Relaxed structures from a DFT study of these cases:
- MoOCl4 adsorbed on a full inhibitor layer of bis(dimethylamino)dimethylsilane (bound by SiMe2(NMe2)2 → SiC4H12N* + C2H6N*; 1.1 per nm²) on bare TiN(100)
- the reaction MoOCl4 → MoOCl3* + Cl* at a full inhibitor layer of bis(dimethylamino)dimethylsilane (bound by SiMe2(NMe2)2 → SiC4H12N* + C2H6N*; 1.1 per nm²) on bare TiN(100)
- MoOCl4 adsorbed on a full inhibitor layer of bis(dimethylamino)dimethylsilane (bound by SiMe2(NMe2)2 → SiC4H12N* + C2H6N*; 1.1 per nm²), less one molecule per cell, on bare TiN(100)

They can include metastable forms and reference structures, such as a clean host or a free molecule. Learned potentials proposed many of the starting structures, and made any amorphous part.

A slab (C12Cl4H36MoN84OSi2Ti80), relaxed in r2SCAN+rVV10 with the first 80 atoms held:
220
Lattice="13.3585 0 0 0 13.3585 0 0 0 25" pbc="T T F"
N 0 0 6
N 6.679 0 6
Ti 4.676 0.668 6
Ti 11.355 0.668 6
N 2.672 1.336 6
N 9.351 1.336 6
Ti 0.668 2.004 6
Ti 7.347 2.004 6
N 5.343 2.672 6
N 12.023 2.672 6
Ti 3.34 3.34 6
Ti 10.019 3.34 6
N 1.336 4.008 6
N 8.015 4.008 6
Ti 6.011 4.676 6
Ti 12.691 4.676 6
N 4.008 5.343 6
N 10.687 5.343 6
Ti 2.004 6.011 6
Ti 8.683 6.011 6
N 0 6.679 6
N 6.679 6.679 6
Ti 4.676 7.347 6
Ti 11.355 7.347 6
N 2.672 8.015 6
N 9.351 8.015 6
Ti 0.668 8.683 6
Ti 7.347 8.683 6
N 5.343 9.351 6
N 12.023 9.351 6
Ti 3.34 10.019 6
Ti 10.019 10.019 6
N 1.336 10.687 6
N 8.015 10.687 6
Ti 6.011 11.355 6
Ti 12.691 11.355 6
N 4.008 12.023 6
N 10.687 12.023 6
Ti 2.004 12.691 6
Ti 8.683 12.691 6
Ti 0 0 8.112
Ti 6.679 0 8.112
N 4.676 0.668 8.112
N 11.355 0.668 8.112
Ti 2.672 1.336 8.112
Ti 9.351 1.336 8.112
N 0.668 2.004 8.112
N 7.347 2.004 8.112
Ti 5.343 2.672 8.112
Ti 12.023 2.672 8.112
N 3.34 3.34 8.112
N 10.019 3.34 8.112
Ti 1.336 4.008 8.112
Ti 8.015 4.008 8.112
N 6.011 4.676 8.112
N 12.691 4.676 8.112
Ti 4.008 5.343 8.112
Ti 10.687 5.343 8.112
N 2.004 6.011 8.112
N 8.683 6.011 8.112
Ti 0 6.679 8.112
Ti 6.679 6.679 8.112
N 4.676 7.347 8.112
N 11.355 7.347 8.112
Ti 2.672 8.015 8.112
Ti 9.351 8.015 8.112
N 0.668 8.683 8.112
N 7.347 8.683 8.112
Ti 5.343 9.351 8.112
Ti 12.023 9.351 8.112
N 3.34 10.019 8.112
N 10.019 10.019 8.112
Ti 1.336 10.687 8.112
Ti 8.015 10.687 8.112
N 6.011 11.355 8.112
N 12.691 11.355 8.112
Ti 4.008 12.023 8.112
Ti 10.687 12.023 8.112
N 2.004 12.691 8.112
N 8.683 12.691 8.112
Ti 11.391 0.65 10.195
N 2.682 1.337 10.241
N 9.364 1.339 10.23
Ti 0.666 1.981 10.217
Ti 7.333 1.989 10.221
N 5.337 2.675 10.233
N 12.024 2.673 10.231
Ti 3.332 3.36 10.226
Ti 10.025 3.36 10.229
N 8.014 4.014 10.228
Ti 5.992 4.671 10.22
Ti 12.705 4.69 10.213
N 10.689 5.339 10.249
Ti 8.709 6.037 10.227
N 6.675 6.681 10.228
Ti 11.354 7.322 10.247
Ti 4.654 7.366 10.225
N 9.348 8.019 10.247
Ti 0.668 8.652 10.208
Ti 7.315 8.696 10.219
N 5.344 9.353 10.25
N 12.025 9.353 10.242
Ti 3.381 10.01 10.215
Ti 10.014 9.995 10.223
N 1.345 10.679 10.236
N 8.018 10.686 10.23
Ti 6.01 11.346 10.234
Ti 12.705 11.381 10.205
N 4.005 12.027 10.247
N 10.683 12.019 10.232
Ti 1.976 12.703 10.216
Ti 8.663 12.702 10.223
N 0.002 13.356 10.245
N 6.678 13.352 10.234
Ti 4.699 0.67 10.25
N 1.337 4.005 10.264
N 4.003 5.353 10.274
Ti 1.999 6.008 10.287
N 13.352 6.673 10.258
N 2.666 8.019 10.258
Ti 2.582 1.339 12.224
Ti 9.365 1.363 12.213
Ti 12.038 2.636 12.211
Ti 5.385 2.76 12.241
Ti 8.022 4.01 12.208
Ti 6.668 6.667 12.209
Ti 12.043 9.419 12.22
Ti 1.327 10.712 12.213
Ti 8.014 10.683 12.219
Ti 3.997 11.948 12.226
Ti 10.673 12.033 12.216
N 11.35 0.666 12.342
N 0.657 1.966 12.288
N 3.351 3.323 12.326
N 12.669 4.615 12.269
Ti 10.626 5.264 12.349
N 2.034 6.025 12.328
N 8.67 6.011 12.335
N 4.68 7.354 12.302
Ti 9.297 8.04 12.29
N 0.64 8.706 12.262
N 7.335 8.687 12.342
N 10.021 10.037 12.347
N 12.688 11.339 12.348
Ti 6.812 13.348 12.304
N 7.357 2.017 12.351
N 10.02 3.323 12.398
Ti 1.344 4.017 12.447
N 6.022 4.689 12.355
Ti 4.009 5.348 12.406
Ti 2.673 8.083 12.363
N 3.349 10.04 12.353
N 6.012 11.359 12.352
N 2.017 12.688 12.356
N 8.713 12.689 12.38
Ti 0.053 6.604 12.452
N 11.34 7.381 12.556
Ti 13.346 13.321 12.582
N 4.681 0.67 12.671
Ti 5.381 9.334 12.651
O 12.999 6.514 14.293
H 8.579 8.005 14.324
Si 5.035 0.757 14.384
Si 11.334 7.238 14.401
Mo 1.609 5.96 14.46
N 13.31 13.263 14.522
N 6.71 0.13 14.601
H 5.656 3.273 14.552
H 6.637 7.401 14.574
N 5.436 9.148 14.592
N 10.622 5.544 14.663
C 9.582 8.167 14.746
Cl 2.225 8.285 14.745
H 1.056 11.479 14.733
H 12.338 1.744 14.791
H 7.601 2.048 14.803
Cl 1.293 3.57 14.808
H 8.544 6.027 14.79
H 9.748 9.244 14.765
H 6.268 11.426 14.759
H 12.421 4.443 14.854
Cl 4.015 5.507 14.854
H 12.907 9.106 14.903
H 3.359 12.307 14.937
H 8.709 0.67 14.962
C 5.054 2.497 15.042
H 8.952 4.329 15.036
H 7.957 11.859 15.039
H 4.037 2.885 15.101
H 3.95 10.529 15.115
C 7.702 1.042 15.196
C 9.275 5.362 15.23
C 6.917 12.168 15.209
C 12.543 0.819 15.332
H 10.941 3.552 15.251
C 11.454 4.518 15.324
C 6.17 8.105 15.274
C 0.349 12.107 15.289
C 3.748 13.221 15.386
H 2.89 0.539 15.481
C 12.162 8.559 15.498
H 11.574 0.384 15.638
C 4.662 9.857 15.589
H 12.851 11.471 15.558
H 9.431 7.866 15.788
H 5.505 7.516 15.914
H 6.976 8.516 15.9
H 11.501 9.279 15.979
H 5.444 2.454 16.065
H 13.082 1.101 16.247
H 4.091 9.16 16.209
H 0.851 12.395 16.223
H 7.608 1.07 16.288
H 9.28 5.497 16.319
H 12.77 8.048 16.252
H 5.299 10.439 16.268
H 6.754 12.2 16.293
H 11.609 4.746 16.384
H 4.096 12.977 16.393
Cl 1.25 6.049 16.854

A slab (C12Cl4H36MoN84OSi2Ti80, net moment 1.1 μB), relaxed in r2SCAN+rVV10 with the first 80 atoms held:
220
Lattice="13.3585 0 0 0 13.3585 0 0 0 25" pbc="T T F"
N 0 0 6
N 6.679 0 6
Ti 4.676 0.668 6
Ti 11.355 0.668 6
N 2.672 1.336 6
N 9.351 1.336 6
Ti 0.668 2.004 6
Ti 7.347 2.004 6
N 5.343 2.672 6
N 12.023 2.672 6
Ti 3.34 3.34 6
Ti 10.019 3.34 6
N 1.336 4.008 6
N 8.015 4.008 6
Ti 6.011 4.676 6
Ti 12.691 4.676 6
N 4.008 5.343 6
N 10.687 5.343 6
Ti 2.004 6.011 6
Ti 8.683 6.011 6
N 0 6.679 6
N 6.679 6.679 6
Ti 4.676 7.347 6
Ti 11.355 7.347 6
N 2.672 8.015 6
N 9.351 8.015 6
Ti 0.668 8.683 6
Ti 7.347 8.683 6
N 5.343 9.351 6
N 12.023 9.351 6
Ti 3.34 10.019 6
Ti 10.019 10.019 6
N 1.336 10.687 6
N 8.015 10.687 6
Ti 6.011 11.355 6
Ti 12.691 11.355 6
N 4.008 12.023 6
N 10.687 12.023 6
Ti 2.004 12.691 6
Ti 8.683 12.691 6
Ti 0 0 8.112
Ti 6.679 0 8.112
N 4.676 0.668 8.112
N 11.355 0.668 8.112
Ti 2.672 1.336 8.112
Ti 9.351 1.336 8.112
N 0.668 2.004 8.112
N 7.347 2.004 8.112
Ti 5.343 2.672 8.112
Ti 12.023 2.672 8.112
N 3.34 3.34 8.112
N 10.019 3.34 8.112
Ti 1.336 4.008 8.112
Ti 8.015 4.008 8.112
N 6.011 4.676 8.112
N 12.691 4.676 8.112
Ti 4.008 5.343 8.112
Ti 10.687 5.343 8.112
N 2.004 6.011 8.112
N 8.683 6.011 8.112
Ti 0 6.679 8.112
Ti 6.679 6.679 8.112
N 4.676 7.347 8.112
N 11.355 7.347 8.112
Ti 2.672 8.015 8.112
Ti 9.351 8.015 8.112
N 0.668 8.683 8.112
N 7.347 8.683 8.112
Ti 5.343 9.351 8.112
Ti 12.023 9.351 8.112
N 3.34 10.019 8.112
N 10.019 10.019 8.112
Ti 1.336 10.687 8.112
Ti 8.015 10.687 8.112
N 6.011 11.355 8.112
N 12.691 11.355 8.112
Ti 4.008 12.023 8.112
Ti 10.687 12.023 8.112
N 2.004 12.691 8.112
N 8.683 12.691 8.112
Ti 11.391 0.65 10.195
Ti 4.699 0.67 10.246
N 2.682 1.336 10.24
N 9.364 1.34 10.23
Ti 0.665 1.977 10.215
Ti 7.333 1.991 10.221
N 5.338 2.675 10.232
N 12.024 2.673 10.231
Ti 3.335 3.357 10.223
Ti 10.024 3.36 10.228
N 8.013 4.014 10.228
Ti 5.993 4.673 10.221
Ti 12.701 4.689 10.211
N 10.69 5.34 10.248
Ti 8.709 6.036 10.228
N 6.675 6.681 10.228
Ti 11.353 7.323 10.246
Ti 4.655 7.367 10.225
N 9.348 8.019 10.246
Ti 0.669 8.655 10.205
Ti 7.315 8.695 10.219
N 5.344 9.354 10.25
N 12.025 9.354 10.24
Ti 3.381 10.008 10.216
Ti 10.013 9.996 10.223
N 1.346 10.679 10.235
N 8.017 10.686 10.23
Ti 6.011 11.346 10.234
Ti 12.705 11.383 10.204
N 4.005 12.026 10.247
N 10.683 12.019 10.232
Ti 1.976 12.701 10.216
Ti 8.663 12.702 10.224
N 0.002 13.356 10.244
N 6.678 13.352 10.234
N 1.337 4.003 10.262
N 4.002 5.354 10.274
Ti 1.998 6.008 10.318
N 13.352 6.674 10.254
N 2.666 8.016 10.26
Ti 2.587 1.339 12.224
Ti 9.368 1.364 12.213
Ti 12.036 2.642 12.212
Ti 5.376 2.764 12.241
Ti 8.025 4.01 12.209
Ti 6.668 6.667 12.21
Ti 12.04 9.419 12.217
Ti 1.326 10.707 12.212
Ti 8.015 10.682 12.218
Ti 3.998 11.947 12.226
Ti 10.672 12.033 12.215
N 11.349 0.666 12.34
N 0.656 1.964 12.292
N 7.357 2.017 12.349
N 3.351 3.324 12.328
N 12.675 4.623 12.275
Ti 10.63 5.264 12.347
N 8.67 6.012 12.338
N 4.682 7.358 12.301
Ti 9.303 8.039 12.291
N 0.639 8.706 12.263
N 7.337 8.688 12.339
N 10.022 10.039 12.346
N 12.689 11.341 12.347
Ti 6.813 13.351 12.304
N 10.02 3.323 12.398
Ti 1.344 3.986 12.407
N 6.027 4.688 12.355
Ti 4.007 5.353 12.402
N 2.02 6.019 12.372
Ti 0.037 6.623 12.42
Ti 2.67 8.084 12.368
N 3.353 10.042 12.355
N 6.012 11.359 12.352
N 2.018 12.685 12.352
N 8.713 12.691 12.38
N 11.345 7.383 12.559
Ti 13.348 13.327 12.577
N 4.68 0.668 12.672
Ti 5.379 9.332 12.655
O 13.016 6.537 14.277
H 8.597 8.015 14.312
Si 5.033 0.759 14.385
Si 11.354 7.231 14.416
H 5.656 3.274 14.548
Mo 1.642 5.995 14.534
N 13.315 13.272 14.518
N 6.71 0.136 14.602
H 6.648 7.394 14.571
N 5.45 9.144 14.596
N 10.642 5.538 14.664
C 9.598 8.165 14.744
H 1.024 11.466 14.739
H 12.404 1.784 14.779
H 7.597 2.056 14.803
Cl 1.335 3.578 14.805
H 8.565 6.018 14.793
Cl 2.223 8.334 14.765
H 9.773 9.241 14.771
H 6.274 11.432 14.758
H 12.45 4.455 14.855
Cl 4.051 5.528 14.867
H 3.345 12.316 14.931
H 8.707 0.68 14.963
C 5.049 2.5 15.037
H 8.976 4.321 15.048
H 12.857 9.128 14.979
H 7.961 11.868 15.041
H 4.033 2.89 15.091
H 3.995 10.55 15.145
C 7.699 1.05 15.196
H 10.976 3.544 15.231
C 9.297 5.356 15.235
C 6.92 12.175 15.209
C 12.569 0.851 15.321
C 11.479 4.514 15.318
C 6.197 8.107 15.272
C 0.329 12.112 15.29
C 3.744 13.223 15.387
H 2.892 0.546 15.492
H 11.582 0.451 15.614
C 12.154 8.522 15.568
C 4.696 9.858 15.605
H 12.817 11.494 15.561
H 9.432 7.861 15.782
H 5.546 7.525 15.933
H 7.017 8.525 15.877
H 5.435 2.462 16.062
H 11.476 9.192 16.094
H 13.107 1.114 16.242
H 4.115 9.165 16.221
H 0.834 12.394 16.225
H 7.604 1.078 16.289
H 9.305 5.497 16.323
H 12.799 8.002 16.282
H 5.35 10.417 16.287
H 6.755 12.205 16.293
H 11.622 4.731 16.383
H 4.096 12.967 16.39
Cl 1.28 6.06 16.902

A slab (C12Cl4H36MoN84OSi2Ti80), relaxed in r2SCAN+rVV10 with the first 80 atoms held:
220
Lattice="13.3585 0 0 0 13.3585 0 0 0 25" pbc="T T F"
N 0 0 6
N 6.679 0 6
Ti 4.676 0.668 6
Ti 11.355 0.668 6
N 2.672 1.336 6
N 9.351 1.336 6
Ti 0.668 2.004 6
Ti 7.347 2.004 6
N 5.343 2.672 6
N 12.023 2.672 6
Ti 3.34 3.34 6
Ti 10.019 3.34 6
N 1.336 4.008 6
N 8.015 4.008 6
Ti 6.011 4.676 6
Ti 12.691 4.676 6
N 4.008 5.343 6
N 10.687 5.343 6
Ti 2.004 6.011 6
Ti 8.683 6.011 6
N 0 6.679 6
N 6.679 6.679 6
Ti 4.676 7.347 6
Ti 11.355 7.347 6
N 2.672 8.015 6
N 9.351 8.015 6
Ti 0.668 8.683 6
Ti 7.347 8.683 6
N 5.343 9.351 6
N 12.023 9.351 6
Ti 3.34 10.019 6
Ti 10.019 10.019 6
N 1.336 10.687 6
N 8.015 10.687 6
Ti 6.011 11.355 6
Ti 12.691 11.355 6
N 4.008 12.023 6
N 10.687 12.023 6
Ti 2.004 12.691 6
Ti 8.683 12.691 6
Ti 0 0 8.112
Ti 6.679 0 8.112
N 4.676 0.668 8.112
N 11.355 0.668 8.112
Ti 2.672 1.336 8.112
Ti 9.351 1.336 8.112
N 0.668 2.004 8.112
N 7.347 2.004 8.112
Ti 5.343 2.672 8.112
Ti 12.023 2.672 8.112
N 3.34 3.34 8.112
N 10.019 3.34 8.112
Ti 1.336 4.008 8.112
Ti 8.015 4.008 8.112
N 6.011 4.676 8.112
N 12.691 4.676 8.112
Ti 4.008 5.343 8.112
Ti 10.687 5.343 8.112
N 2.004 6.011 8.112
N 8.683 6.011 8.112
Ti 0 6.679 8.112
Ti 6.679 6.679 8.112
N 4.676 7.347 8.112
N 11.355 7.347 8.112
Ti 2.672 8.015 8.112
Ti 9.351 8.015 8.112
N 0.668 8.683 8.112
N 7.347 8.683 8.112
Ti 5.343 9.351 8.112
Ti 12.023 9.351 8.112
N 3.34 10.019 8.112
N 10.019 10.019 8.112
Ti 1.336 10.687 8.112
Ti 8.015 10.687 8.112
N 6.011 11.355 8.112
N 12.691 11.355 8.112
Ti 4.008 12.023 8.112
Ti 10.687 12.023 8.112
N 2.004 12.691 8.112
N 8.683 12.691 8.112
Ti 11.391 0.647 10.196
Ti 4.7 0.664 10.225
N 2.684 1.33 10.236
N 9.368 1.341 10.229
Ti 0.666 1.977 10.21
Ti 7.339 1.99 10.212
N 5.343 2.678 10.219
N 12.028 2.674 10.232
Ti 3.33 3.35 10.216
Ti 10.032 3.364 10.236
N 8.019 4.014 10.225
Ti 6.008 4.694 10.188
Ti 12.712 4.699 10.222
Ti 8.694 6.042 10.238
Ti 11.351 7.321 10.204
Ti 4.677 7.372 10.228
N 9.343 8.018 10.244
Ti 0.662 8.645 10.219
Ti 7.306 8.677 10.242
Ti 3.385 10.008 10.214
Ti 10.015 9.991 10.234
N 1.344 10.674 10.234
N 8.018 10.682 10.236
Ti 6.016 11.347 10.224
Ti 12.701 11.374 10.204
N 4.006 12.027 10.241
N 10.681 12.016 10.235
Ti 1.974 12.697 10.211
Ti 8.666 12.704 10.224
N 0.002 13.351 10.242
N 6.68 13.355 10.238
N 1.34 4.004 10.261
N 10.692 5.345 10.26
N 3.997 5.353 10.28
Ti 1.998 6.007 10.271
N 6.677 6.683 10.257
N 13.347 6.676 10.263
N 2.672 8.017 10.255
N 12.024 9.345 10.251
N 5.349 9.359 10.253
Ti 2.59 1.325 12.217
Ti 9.371 1.367 12.213
Ti 12.048 2.634 12.212
Ti 5.383 2.759 12.217
Ti 8.03 4.013 12.201
Ti 12.048 9.417 12.23
Ti 1.324 10.706 12.209
Ti 8.02 10.695 12.223
Ti 3.998 11.961 12.221
Ti 10.671 12.03 12.22
Ti 6.807 0.004 12.313
N 11.355 0.662 12.345
N 0.658 1.948 12.278
N 7.363 2.022 12.329
N 3.375 3.292 12.295
N 12.687 4.623 12.304
N 6.008 4.655 12.259
N 2.021 6.019 12.313
N 8.681 6.007 12.336
N 4.674 7.37 12.292
Ti 9.264 8.04 12.272
Ti 2.709 8.106 12.342
N 0.659 8.701 12.318
N 3.353 10.045 12.338
N 12.685 11.329 12.344
N 6.023 11.387 12.32
N 10.029 3.32 12.404
Ti 1.383 3.973 12.437
Ti 10.654 5.233 12.356
Ti 3.993 5.343 12.367
Ti 6.635 6.646 12.387
N 7.324 8.703 12.402
N 10.02 10.029 12.374
N 2.019 12.68 12.352
N 8.711 12.696 12.388
Ti 0.086 6.612 12.506
Ti 13.349 13.317 12.566
N 4.676 0.675 12.693
N 11.36 7.38 12.728
Ti 5.383 9.39 12.695
O 0.189 6.385 14.318
Si 5.039 0.946 14.387
H 5.768 3.506 14.403
Mo 2.013 5.713 14.414
H 8.483 7.829 14.366
Si 11.051 7.227 14.464
N 13.327 13.215 14.512
N 6.7 0.28 14.615
N 5.265 9.654 14.627
N 10.679 5.469 14.676
Cl 6.276 6.226 14.722
H 3.411 10.661 14.696
H 1.139 11.473 14.685
H 12.321 1.665 14.823
H 7.629 2.183 14.787
Cl 1.37 3.417 14.801
H 8.564 5.742 14.835
Cl 2.553 8.05 14.756
H 6.255 11.579 14.758
C 5.143 2.748 14.894
H 12.611 4.641 14.901
C 9.419 8.081 14.878
H 9.545 9.165 14.89
H 8.71 0.784 14.96
H 4.14 3.169 14.974
H 9.148 4.092 15.063
H 7.101 8.78 15.147
H 7.924 12.016 15.127
C 7.711 1.18 15.192
H 11.259 3.544 15.247
H 13.012 8.594 15.204
C 0.382 12.043 15.24
C 6.877 12.325 15.243
H 3.215 12.739 15.162
C 12.548 0.735 15.347
C 11.633 4.569 15.343
C 9.363 5.151 15.258
C 4.228 10.359 15.352
H 12.901 11.356 15.444
C 3.704 0.288 15.507
H 11.587 0.279 15.65
H 2.936 1.069 15.558
C 6.223 9.198 15.617
C 12.157 8.117 15.688
H 5.542 2.723 15.915
H 9.209 7.774 15.908
H 4.633 11.244 15.853
H 3.803 9.729 16.142
H 11.578 8.868 16.232
H 0.837 12.304 16.207
H 13.088 1.008 16.265
H 7.623 1.226 16.284
H 9.366 5.286 16.347
H 5.781 8.423 16.254
H 6.533 10.026 16.272
H 6.66 12.359 16.318
H 11.707 4.794 16.415
Cl 3.253 5.402 16.376
H 12.588 7.417 16.407
H 4.065 0.123 16.525

A slab (C12Cl4H36MoN84OSi2Ti80, net moment 0.9 μB), relaxed in r2SCAN+rVV10 with the first 80 atoms held:
220
Lattice="13.3585 0 0 0 13.3585 0 0 0 25" pbc="T T F"
N 0 0 6
N 6.679 0 6
Ti 4.676 0.668 6
Ti 11.355 0.668 6
N 2.672 1.336 6
N 9.351 1.336 6
Ti 0.668 2.004 6
Ti 7.347 2.004 6
N 5.343 2.672 6
N 12.023 2.672 6
Ti 3.34 3.34 6
Ti 10.019 3.34 6
N 1.336 4.008 6
N 8.015 4.008 6
Ti 6.011 4.676 6
Ti 12.691 4.676 6
N 4.008 5.343 6
N 10.687 5.343 6
Ti 2.004 6.011 6
Ti 8.683 6.011 6
N 0 6.679 6
N 6.679 6.679 6
Ti 4.676 7.347 6
Ti 11.355 7.347 6
N 2.672 8.015 6
N 9.351 8.015 6
Ti 0.668 8.683 6
Ti 7.347 8.683 6
N 5.343 9.351 6
N 12.023 9.351 6
Ti 3.34 10.019 6
Ti 10.019 10.019 6
N 1.336 10.687 6
N 8.015 10.687 6
Ti 6.011 11.355 6
Ti 12.691 11.355 6
N 4.008 12.023 6
N 10.687 12.023 6
Ti 2.004 12.691 6
Ti 8.683 12.691 6
Ti 0 0 8.112
Ti 6.679 0 8.112
N 4.676 0.668 8.112
N 11.355 0.668 8.112
Ti 2.672 1.336 8.112
Ti 9.351 1.336 8.112
N 0.668 2.004 8.112
N 7.347 2.004 8.112
Ti 5.343 2.672 8.112
Ti 12.023 2.672 8.112
N 3.34 3.34 8.112
N 10.019 3.34 8.112
Ti 1.336 4.008 8.112
Ti 8.015 4.008 8.112
N 6.011 4.676 8.112
N 12.691 4.676 8.112
Ti 4.008 5.343 8.112
Ti 10.687 5.343 8.112
N 2.004 6.011 8.112
N 8.683 6.011 8.112
Ti 0 6.679 8.112
Ti 6.679 6.679 8.112
N 4.676 7.347 8.112
N 11.355 7.347 8.112
Ti 2.672 8.015 8.112
Ti 9.351 8.015 8.112
N 0.668 8.683 8.112
N 7.347 8.683 8.112
Ti 5.343 9.351 8.112
Ti 12.023 9.351 8.112
N 3.34 10.019 8.112
N 10.019 10.019 8.112
Ti 1.336 10.687 8.112
Ti 8.015 10.687 8.112
N 6.011 11.355 8.112
N 12.691 11.355 8.112
Ti 4.008 12.023 8.112
Ti 10.687 12.023 8.112
N 2.004 12.691 8.112
N 8.683 12.691 8.112
Ti 11.391 0.646 10.196
Ti 4.699 0.664 10.231
N 2.684 1.331 10.236
N 9.368 1.341 10.229
Ti 0.666 1.975 10.209
Ti 7.338 1.991 10.212
N 5.344 2.679 10.218
N 12.028 2.674 10.233
Ti 3.333 3.347 10.21
Ti 10.031 3.364 10.235
N 8.019 4.014 10.224
Ti 6.011 4.694 10.188
Ti 12.709 4.7 10.217
Ti 8.694 6.043 10.238
Ti 11.353 7.322 10.2
Ti 4.678 7.376 10.224
N 9.344 8.019 10.244
Ti 0.663 8.646 10.217
Ti 7.307 8.676 10.242
Ti 3.384 10.007 10.215
Ti 10.015 9.992 10.233
N 1.345 10.674 10.235
N 8.018 10.682 10.236
Ti 6.015 11.347 10.224
Ti 12.701 11.374 10.206
N 4.006 12.026 10.242
N 10.681 12.016 10.235
Ti 1.975 12.697 10.211
Ti 8.665 12.705 10.224
N 0.002 13.351 10.242
N 6.68 13.355 10.238
N 1.339 4.003 10.259
N 10.692 5.346 10.26
N 3.997 5.354 10.278
Ti 1.996 6.01 10.287
N 6.678 6.684 10.257
N 13.347 6.676 10.263
N 2.673 8.017 10.257
N 12.024 9.345 10.251
N 5.349 9.359 10.254
Ti 2.591 1.329 12.219
Ti 9.372 1.367 12.213
Ti 12.048 2.636 12.212
Ti 5.38 2.76 12.218
Ti 8.028 4.014 12.201
Ti 12.048 9.414 12.23
Ti 1.326 10.704 12.21
Ti 8.02 10.696 12.222
Ti 3.998 11.962 12.222
Ti 10.671 12.029 12.22
Ti 6.805 0.006 12.314
N 11.354 0.662 12.345
N 0.657 1.951 12.282
N 7.362 2.023 12.328
N 3.369 3.304 12.297
N 12.688 4.627 12.303
N 6.012 4.656 12.259
Ti 4.008 5.344 12.346
N 2.021 6.014 12.327
N 8.681 6.008 12.335
N 4.674 7.369 12.294
Ti 9.265 8.04 12.273
N 0.658 8.701 12.309
N 3.353 10.045 12.335
N 12.686 11.329 12.345
N 6.022 11.388 12.32
N 10.028 3.321 12.403
Ti 1.375 3.964 12.406
Ti 10.658 5.232 12.356
Ti 6.635 6.646 12.387
Ti 2.705 8.091 12.355
N 7.326 8.704 12.402
N 10.02 10.03 12.375
N 2.019 12.679 12.351
N 8.711 12.697 12.387
Ti 0.078 6.614 12.525
Ti 13.351 13.321 12.564
N 4.676 0.678 12.695
N 11.359 7.382 12.738
Ti 5.382 9.39 12.693
O 0.196 6.399 14.319
Si 5.038 0.95 14.39
H 5.77 3.51 14.401
H 8.479 7.82 14.366
Mo 2.056 5.758 14.453
Si 11.046 7.224 14.474
N 13.337 13.218 14.509
N 6.702 0.287 14.617
N 5.269 9.66 14.625
N 10.678 5.465 14.678
Cl 6.264 6.221 14.723
H 3.426 10.689 14.685
H 1.146 11.474 14.683
H 12.347 1.677 14.82
H 7.623 2.195 14.787
Cl 1.401 3.447 14.795
H 8.561 5.728 14.831
Cl 2.542 8.095 14.778
H 6.279 11.58 14.752
C 5.143 2.755 14.893
H 12.62 4.659 14.919
C 9.411 8.074 14.882
H 9.535 9.159 14.895
H 8.711 0.801 14.957
H 4.139 3.175 14.97
H 9.154 4.08 15.061
H 7.942 12.036 15.127
C 7.71 1.192 15.191
H 11.275 3.541 15.234
H 12.993 8.602 15.225
H 7.093 8.766 15.151
C 0.387 12.043 15.237
C 6.891 12.332 15.241
H 3.209 12.751 15.169
C 12.57 0.747 15.346
C 11.637 4.569 15.347
C 9.362 5.14 15.256
C 4.242 10.386 15.342
H 12.905 11.356 15.436
C 3.699 0.301 15.509
H 2.933 1.084 15.552
C 6.219 9.196 15.617
H 11.609 0.299 15.658
C 12.144 8.112 15.706
H 4.657 11.273 15.831
H 5.54 2.731 15.915
H 9.197 7.767 15.912
H 3.812 9.771 16.14
H 0.838 12.302 16.206
H 13.119 1.02 16.259
H 7.624 1.237 16.284
H 9.361 5.276 16.346
H 5.767 8.429 16.256
H 11.559 8.852 16.258
H 6.538 10.023 16.27
H 6.671 12.361 16.315
H 11.692 4.783 16.422
H 12.584 7.41 16.417
H 4.056 0.143 16.53
Cl 3.227 5.448 16.457
